Relaxed point defects in Bi24V2O41 (P222)

Each is one defect in a periodic cell, named by the atoms that it adds and removes. Nearby atoms may have rearranged, and its site needn't be the most stable one. Unless it was free, the lattice is the bulk crystal's, which may come from another functional.

Bi in place of one O atom (Bi25O40V2, charge +3), loosely relaxed in r2SCAN:
67
Lattice="0 -10.2655 0 -10.2714 0 0 0 0 -10.322" pbc="T T T"
V -10.244 -10.072 -10.28
O -7.555 -6.382 -10.259
O -3.5 -4.087 -10.268
Bi -2.312 -2.317 -10.201
Bi -7.422 -1.75 -10.102
Bi -3.147 -8.395 -9.963
O -9.048 -9.173 -9.428
O -5.445 -2.219 -9.152
O -0.952 -0.558 -9.085
O -4.943 -7.626 -8.909
Bi -6.917 -5.297 -8.469
Bi -10.025 -3.389 -8.467
Bi -0.147 -6.925 -8.408
Bi -3.367 -5.176 -8.405
O -2.023 -8.108 -8.102
O -8.284 -2.001 -8.147
O -1.296 -5.139 -7.848
O -6.488 -10.062 -7.694
O -8.876 -5.069 -7.701
O -3.762 -0.036 -7.741
O -3.158 -3.083 -7.432
O -7.103 -7.089 -7.2
Bi -4.967 -1.764 -7.173
Bi -5.312 -8.377 -6.97
Bi -8.432 -0.058 -6.969
Bi -1.837 -10.027 -6.897
O -0.217 -2.574 -6.586
O -10.101 -7.647 -6.465
O -6.171 -4.221 -6.139
O -4.047 -6.104 -5.977
Bi -1.956 -3.354 -5.528
Bi -8.382 -6.861 -5.351
O -7.798 -1.278 -5.277
Bi -8.552 -3.243 -5.15
O -2.536 -8.951 -5.123
O -7.696 -8.836 -5.093
V -5.154 -5.133 -5.076
O -2.628 -1.401 -5.104
Bi -1.755 -7.022 -4.8
O -6.106 -6.175 -4.057
O -4.259 -4.037 -4.094
O -0.055 -2.705 -3.999
O -10.228 -7.713 -3.735
Bi -5.634 -1.86 -3.6
Bi -8.473 -9.875 -3.348
Bi -4.841 -8.42 -3.331
Bi -1.863 -0.42 -3.321
O -7.405 -3.085 -3.237
O -2.951 -7.335 -3.01
O -6.514 -0.034 -2.729
O -8.865 -5.265 -2.621
O -3.822 -0.047 -2.602
O -1.335 -5.146 -2.451
O -1.982 -2.243 -2.059
O -8.147 -8.185 -2.005
Bi -0.051 -3.436 -2.038
Bi -10.004 -6.946 -1.776
Bi -3.356 -5.451 -1.794
Bi -6.953 -4.786 -1.829
O -5.397 -2.448 -1.583
O -5.078 -7.71 -1.362
O -0.977 -9.076 -0.936
O -9.512 -1.039 -0.929
Bi -4.63 -0.774 -0.523
Bi -6.85 -8.347 -0.2
O -7.9 -3.761 -0.09
O -2.49 -6.459 0

Bi in place of one O atom (Bi25O40V2, charge +5), loosely relaxed in r2SCAN:
67
Lattice="0 -10.2655 0 -10.2714 0 0 0 0 -10.322" pbc="T T T"
Bi -3.016 -8.335 -10.306
O -7.733 -6.432 -10.269
O -2.535 -3.829 -10.27
Bi -7.249 -1.929 -10.303
O -9.236 -9.298 -9.353
O -1.028 -0.965 -9.335
Bi -5.135 -10.264 -9.156
O -4.901 -8.031 -8.766
O -5.376 -2.233 -8.767
Bi -0.129 -6.945 -8.491
Bi -7.014 -5.272 -8.532
Bi -3.256 -4.988 -8.535
Bi -10.142 -3.315 -8.494
O -1.951 -8.25 -8.392
O -8.32 -2.013 -8.392
O -1.333 -5.258 -7.775
O -8.939 -5.005 -7.776
O -6.492 -10.045 -7.556
O -3.775 -0.219 -7.561
O -7.172 -7.025 -7.183
O -3.098 -3.236 -7.188
Bi -1.783 -9.979 -7.024
Bi -8.489 -0.285 -7.027
Bi -5.428 -8.165 -6.688
Bi -4.841 -2.094 -6.692
O -10.215 -7.704 -6.539
O -0.055 -2.559 -6.54
O -4.189 -6.175 -6.231
O -6.085 -4.08 -6.219
Bi -8.537 -6.937 -5.363
Bi -1.734 -3.328 -5.366
O -2.568 -8.924 -5.272
O -7.71 -1.337 -5.273
V -5.135 -5.132 -5.197
O -7.722 -8.872 -5.137
O -2.548 -1.391 -5.141
Bi -1.851 -6.966 -4.945
Bi -8.421 -3.296 -4.945
O -6.164 -6.095 -4.224
O -4.105 -4.174 -4.217
O -0.116 -7.709 -3.853
O -10.161 -2.56 -3.855
Bi -8.432 -10.021 -3.436
Bi -1.841 -0.24 -3.434
Bi -4.888 -8.457 -3.231
Bi -5.386 -1.81 -3.232
O -3.053 -7.205 -3.056
O -7.221 -3.061 -3.053
O -8.941 -5.214 -2.682
O -1.333 -5.054 -2.69
O -3.753 -10.207 -2.567
O -6.521 -0.059 -2.569
O -8.236 -8.127 -2.198
O -2.034 -2.13 -2.193
Bi -10.119 -6.911 -1.927
Bi -3.272 -5.293 -1.922
Bi -7.001 -4.976 -1.915
Bi -0.159 -3.354 -1.927
O -5.212 -7.711 -1.287
O -5.056 -2.551 -1.287
O -0.989 -9.238 -1.002
O -9.29 -1.047 -1
Bi -7.127 -8.359 -0.393
Bi -3.147 -1.901 -0.387
O -2.428 -6.38 -0.17
O -7.836 -3.886 -0.162
V 0.001 -0.005 -0.004

Bi in place of one O atom (Bi25O40V2, charge -1), loosely relaxed in r2SCAN:
67
Lattice="0 -10.2655 0 -10.2714 0 0 0 0 -10.322" pbc="T T T"
O -7.557 -6.46 -10.269
O -7.531 -3.769 -10.228
V -10.239 -0.272 -10.195
Bi -6.779 -1.701 -10.056
O -9.388 -9.304 -9.338
O -4.948 -7.617 -9.074
O -0.883 -1.192 -9.061
O -5.066 -2.519 -8.95
Bi -3.207 -4.921 -8.664
Bi -6.829 -5.345 -8.566
Bi -9.841 -3.302 -8.5
O -2.019 -8.228 -8.367
Bi -0.2 -7 -8.42
O -8.103 -1.998 -8.126
O -1.272 -5.197 -7.879
O -8.752 -5.084 -7.716
O -3.659 -0.091 -7.736
O -6.344 -10.179 -7.605
O -7.039 -7.344 -7.417
O -3.017 -3.148 -7.294
Bi -5.107 -8.426 -7.131
Bi -1.731 -9.937 -7.015
Bi -4.731 -1.833 -6.961
Bi -8.311 -0.144 -6.945
O -0.016 -2.653 -6.533
O -10.175 -7.678 -6.439
O -4.053 -6.041 -6.251
O -6.144 -4.151 -6.268
Bi -8.244 -6.859 -5.632
O -2.657 -8.83 -5.356
Bi -1.812 -3.301 -5.437
V -5.11 -5.092 -5.262
O -2.625 -1.353 -5.294
O -7.646 -1.206 -5.181
O -7.808 -8.826 -4.966
Bi -8.461 -3.164 -4.935
Bi -1.856 -6.961 -4.732
O -6.116 -6.156 -4.336
O -4.212 -3.988 -4.288
O -10.257 -2.321 -3.829
Bi -1.897 -0.21 -3.464
Bi -5.078 -8.367 -3.422
Bi -8.503 -10.09 -3.333
O -0.778 -8.199 -3.329
Bi -5.357 -1.779 -3.275
O -3.411 -6.953 -3.24
O -7.124 -3.036 -3.107
Bi -9.284 -5.461 -2.994
O -1.685 -4.749 -2.859
O -3.787 -9.94 -2.712
O -6.547 -0.048 -2.625
O -2.448 -2 -2.282
Bi -0.555 -3.136 -1.87
O -8.445 -8.508 -1.817
Bi -3.46 -5.141 -1.848
Bi -6.81 -4.913 -1.635
O -5.342 -7.666 -1.437
Bi -0.098 -7.568 -1.41
O -5.113 -2.479 -1.291
O -1.067 -9.847 -1.021
O -9.165 -1.276 -0.746
O -2.61 -6.402 -0.296
Bi -3.43 -1.625 -0.182
Bi -6.861 -8.552 -0.129
Bi -3.473 -8.494 -0.07
O -5.054 -10.164 -0.021
O -2.62 -3.72 -0.044

Bi in place of one O atom (Bi25O40V2, charge -3), loosely relaxed in r2SCAN:
67
Lattice="0 -10.2655 0 -10.2714 0 0 0 0 -10.322" pbc="T T T"
Bi -6.527 -8.277 -10.276
Bi -6.822 -1.486 -10.29
Bi -3.345 -8.58 -10.155
O -9.309 -9.296 -9.325
O -1.096 -0.908 -9.314
O -5.214 -2.469 -9.069
O -4.808 -7.617 -8.979
Bi -3.242 -5.083 -8.678
Bi -6.897 -4.815 -8.732
Bi -9.966 -3.059 -8.673
O -1.845 -8.283 -8.269
Bi -0.085 -6.924 -8.296
O -8.206 -1.873 -8.306
O -8.871 -4.735 -7.94
O -1.318 -5.201 -7.831
O -3.499 -0.279 -7.802
O -3.049 -3.208 -7.41
O -6.186 -0.073 -7.443
Bi -7.261 -7.377 -7.336
Bi -1.585 -10.085 -7.089
Bi -4.8 -1.841 -7.059
Bi -8.225 -0.097 -6.923
Bi -4.759 -8.6 -6.596
O -0.138 -2.546 -6.647
O -0.055 -7.426 -6.235
O -6.11 -4.118 -6.156
O -4.071 -6.165 -6.074
Bi -1.837 -3.426 -5.625
O -2.355 -8.987 -5.306
V -5.181 -5.185 -5.153
O -2.571 -1.475 -5.246
O -7.76 -1.4 -5.224
Bi -8.511 -3.336 -5.075
O -7.953 -8.983 -4.76
Bi -8.598 -6.955 -4.827
Bi -1.879 -6.964 -4.808
O -4.211 -4.164 -4.17
O -6.219 -6.11 -4.087
O -0.024 -2.782 -3.918
O -0.321 -7.824 -3.536
Bi -5.551 -1.863 -3.462
Bi -1.999 -0.319 -3.49
Bi -5.257 -8.539 -3.388
O -3.329 -7.337 -3.213
O -7.348 -3.143 -3.248
Bi -8.705 -10.112 -3.098
O -3.962 -0.03 -2.828
O -1.505 -5.231 -2.656
O -6.735 -0.326 -2.54
O -9.026 -5.288 -2.435
O -2.201 -2.141 -2.228
O -8.344 -8.313 -1.967
Bi -0.464 -3.471 -1.961
Bi -3.484 -5.594 -1.815
Bi -7.05 -4.865 -1.801
Bi -10.1 -7.09 -1.615
O -5.226 -2.533 -1.444
O -4.95 -7.472 -1.212
O -0.887 -9.301 -1.135
O -9.336 -1.116 -0.91
Bi -3.504 -1.786 -0.297
O -2.443 -6.523 -0.152
O -7.754 -3.546 -0.223
O -5.109 -10.169 -0.058
O -2.752 -3.852 -0.057
O -7.494 -6.199 -0.026
V -0.013 -0.002 -0.001

Bi in place of one O atom (Bi25O40V2, charge +2, atomic moments summing to 0.9 μB), loosely relaxed in r2SCAN:
67
Lattice="0 -10.2655 0 -10.2714 0 0 0 0 -10.322" pbc="T T T"
O -7.698 -6.361 -10.235
Bi -3.318 -8.453 -10.096
O -2.257 -3.898 -10.117
Bi -8.191 -1.827 -9.915
O -9.225 -9.123 -9.443
O -1.029 -0.956 -9.386
O -5.041 -2.454 -9.144
O -5.046 -7.652 -8.945
Bi -0.205 -7.016 -8.47
Bi -7.018 -5.224 -8.483
Bi -3.295 -4.919 -8.416
O -2.013 -8.267 -8.259
Bi -10.241 -3.464 -8.263
O -6.492 -10.16 -7.747
O -8.97 -5.139 -7.68
O -3.801 -0.04 -7.694
O -1.368 -5.279 -7.632
O -8.154 -2.373 -7.592
O -7.151 -7.105 -7.273
O -3.071 -3.082 -7.206
Bi -4.953 -1.822 -7.166
Bi -5.371 -8.403 -7.006
Bi -1.851 -10.051 -6.944
Bi -8.376 -0.199 -6.837
O -10.142 -7.745 -6.526
O -0.257 -2.565 -6.407
O -4.032 -6.031 -6.152
O -6.145 -4.194 -6.175
Bi -8.398 -6.943 -5.436
O -7.639 -8.888 -5.168
O -2.528 -8.876 -5.224
V -5.13 -5.136 -5.156
Bi -1.932 -3.276 -5.245
Bi -8.437 -3.245 -5.19
O -7.674 -1.265 -5.101
O -2.642 -1.327 -5.001
Bi -1.755 -6.943 -4.92
O -6.099 -6.206 -4.218
O -4.268 -4.057 -4.091
O -10.174 -2.655 -3.902
O -0.031 -7.681 -3.785
Bi -5.371 -1.902 -3.554
Bi -8.413 -10.002 -3.267
Bi -4.87 -8.414 -3.293
O -7.159 -3.126 -3.251
Bi -1.807 -0.172 -3.292
O -3.085 -7.105 -3.126
O -3.751 -10.146 -2.583
O -8.845 -5.215 -2.627
O -1.282 -5.08 -2.555
O -6.456 -0.163 -2.532
O -8.131 -8.148 -2.062
O -1.866 -2.061 -2.062
Bi -0.039 -3.373 -1.966
Bi -9.977 -6.912 -1.855
Bi -6.896 -4.811 -1.89
Bi -3.218 -5.366 -1.757
O -4.964 -2.528 -1.564
O -5.159 -7.684 -1.332
O -9.316 -0.735 -1.311
O -1.237 -9.199 -1.108
Bi -5.568 -0.877 -0.338
Bi -6.981 -8.272 -0.157
O -7.775 -3.817 -0.172
V -0.077 -10.044 -0.098
O -2.55 -6.512 -0.051
Bi -2.749 -1.885 -0.104

Bi in place of one O atom (Bi25O40V2, charge +4, atomic moments summing to 0.8 μB), loosely relaxed in r2SCAN:
67
Lattice="0 -10.2655 0 -10.2714 0 0 0 0 -10.322" pbc="T T T"
O -7.743 -6.413 -10.274
O -2.525 -3.849 -10.273
V -10.267 -0.006 -10.317
Bi -5.137 -10.261 -9.281
O -9.23 -9.289 -9.35
O -1.029 -0.979 -9.336
O -4.963 -8.008 -8.815
O -5.31 -2.259 -8.813
Bi -0.145 -6.949 -8.487
Bi -7.017 -5.266 -8.535
Bi -3.259 -4.995 -8.537
Bi -10.132 -3.312 -8.485
O -1.952 -8.28 -8.403
O -8.319 -1.99 -8.395
O -1.34 -5.266 -7.762
O -8.938 -5.001 -7.764
O -6.447 -10.078 -7.498
O -3.821 -0.188 -7.51
O -7.191 -7.048 -7.194
O -3.079 -3.213 -7.196
Bi -1.816 -10.012 -7.024
Bi -8.455 -0.251 -7.023
Bi -5.424 -8.2 -6.736
Bi -4.846 -2.059 -6.735
O -10.21 -7.69 -6.533
O -0.061 -2.577 -6.529
O -4.167 -6.156 -6.224
O -6.103 -4.102 -6.214
Bi -8.519 -6.925 -5.37
Bi -1.757 -3.34 -5.369
O -2.555 -8.925 -5.269
O -7.724 -1.337 -5.265
V -5.134 -5.132 -5.197
O -7.722 -8.862 -5.119
O -2.553 -1.402 -5.121
Bi -1.854 -6.967 -4.94
Bi -8.422 -3.296 -4.94
O -6.152 -6.112 -4.22
O -4.113 -4.156 -4.217
O -0.117 -7.697 -3.849
O -10.16 -2.568 -3.848
Bi -8.439 -10.017 -3.428
Bi -1.835 -0.246 -3.43
Bi -4.892 -8.45 -3.249
Bi -5.379 -1.813 -3.244
O -3.053 -7.204 -3.05
O -7.219 -3.059 -3.048
O -8.938 -5.216 -2.672
O -1.337 -5.051 -2.672
O -3.747 -10.197 -2.573
O -6.524 -0.063 -2.576
O -8.25 -8.13 -2.202
O -2.02 -2.129 -2.2
Bi -10.117 -6.912 -1.921
Bi -3.27 -5.294 -1.88
Bi -7.005 -4.971 -1.882
Bi -0.158 -3.352 -1.919
O -5.237 -7.716 -1.311
O -5.032 -2.536 -1.304
O -0.973 -9.244 -1.009
O -9.294 -1.041 -1.007
Bi -7.14 -8.358 -0.372
Bi -3.128 -1.905 -0.368
O -2.443 -6.355 -0.125
O -7.831 -3.908 -0.127
Bi -3.008 -8.363 -0.015
Bi -7.256 -1.904 -0.002

Bi in place of one O atom (Bi25O40V2, charge -2, atomic moments summing to 0.7 μB), loosely relaxed in r2SCAN:
67
Lattice="0 -10.2655 0 -10.2714 0 0 0 0 -10.322" pbc="T T T"
Bi -6.633 -8.36 -10.295
Bi -6.82 -1.529 -10.275
Bi -3.33 -8.63 -10.164
O -9.342 -9.26 -9.342
O -1.119 -0.879 -9.313
O -5.204 -2.497 -9.06
O -4.818 -7.723 -8.951
Bi -3.264 -5.044 -8.657
Bi -6.917 -4.824 -8.729
Bi -9.976 -3.049 -8.663
O -1.922 -8.274 -8.252
Bi -0.14 -6.915 -8.297
O -8.192 -1.885 -8.311
O -8.905 -4.748 -7.966
O -1.35 -5.182 -7.807
O -3.537 -0.233 -7.8
O -6.203 -0.07 -7.458
Bi -7.368 -7.381 -7.38
O -3.029 -3.165 -7.421
Bi -1.616 -10.072 -7.067
Bi -4.806 -1.84 -7.055
Bi -8.243 -0.113 -6.919
Bi -4.812 -8.56 -6.796
O -0.114 -2.533 -6.632
O -0.084 -7.435 -6.236
O -4.095 -6.17 -6.098
O -6.116 -4.108 -6.148
Bi -1.822 -3.412 -5.625
O -2.412 -8.981 -5.285
V -5.178 -5.179 -5.157
O -2.566 -1.463 -5.245
O -7.737 -1.389 -5.218
Bi -8.496 -3.323 -5.059
O -7.943 -8.982 -4.778
Bi -8.6 -6.962 -4.823
Bi -1.884 -6.973 -4.819
O -4.201 -4.17 -4.164
O -6.201 -6.138 -4.112
O -0.015 -2.758 -3.914
O -0.296 -7.81 -3.553
Bi -1.942 -0.332 -3.487
Bi -5.525 -1.866 -3.444
Bi -5.131 -8.515 -3.312
O -7.345 -3.1 -3.22
Bi -8.64 -10.118 -3.102
O -3.268 -7.323 -3.139
O -3.898 -0.014 -2.804
O -1.486 -5.202 -2.613
O -6.652 -0.25 -2.545
O -9.021 -5.29 -2.446
O -2.176 -2.134 -2.213
O -8.304 -8.298 -1.966
Bi -0.418 -3.436 -1.946
Bi -3.437 -5.517 -1.801
Bi -7.04 -4.877 -1.815
Bi -10.094 -7.09 -1.626
O -5.206 -2.555 -1.441
O -5.064 -7.617 -1.279
O -0.893 -9.301 -1.157
O -9.325 -1.11 -0.894
Bi -3.497 -1.79 -0.286
O -7.754 -3.582 -0.224
O -2.531 -6.542 -0.13
O -2.733 -3.866 -0.063
V -0.025 -10.261 -0.007
O -5.107 -10.202 -0.04
O -7.426 -6.233 -0.047
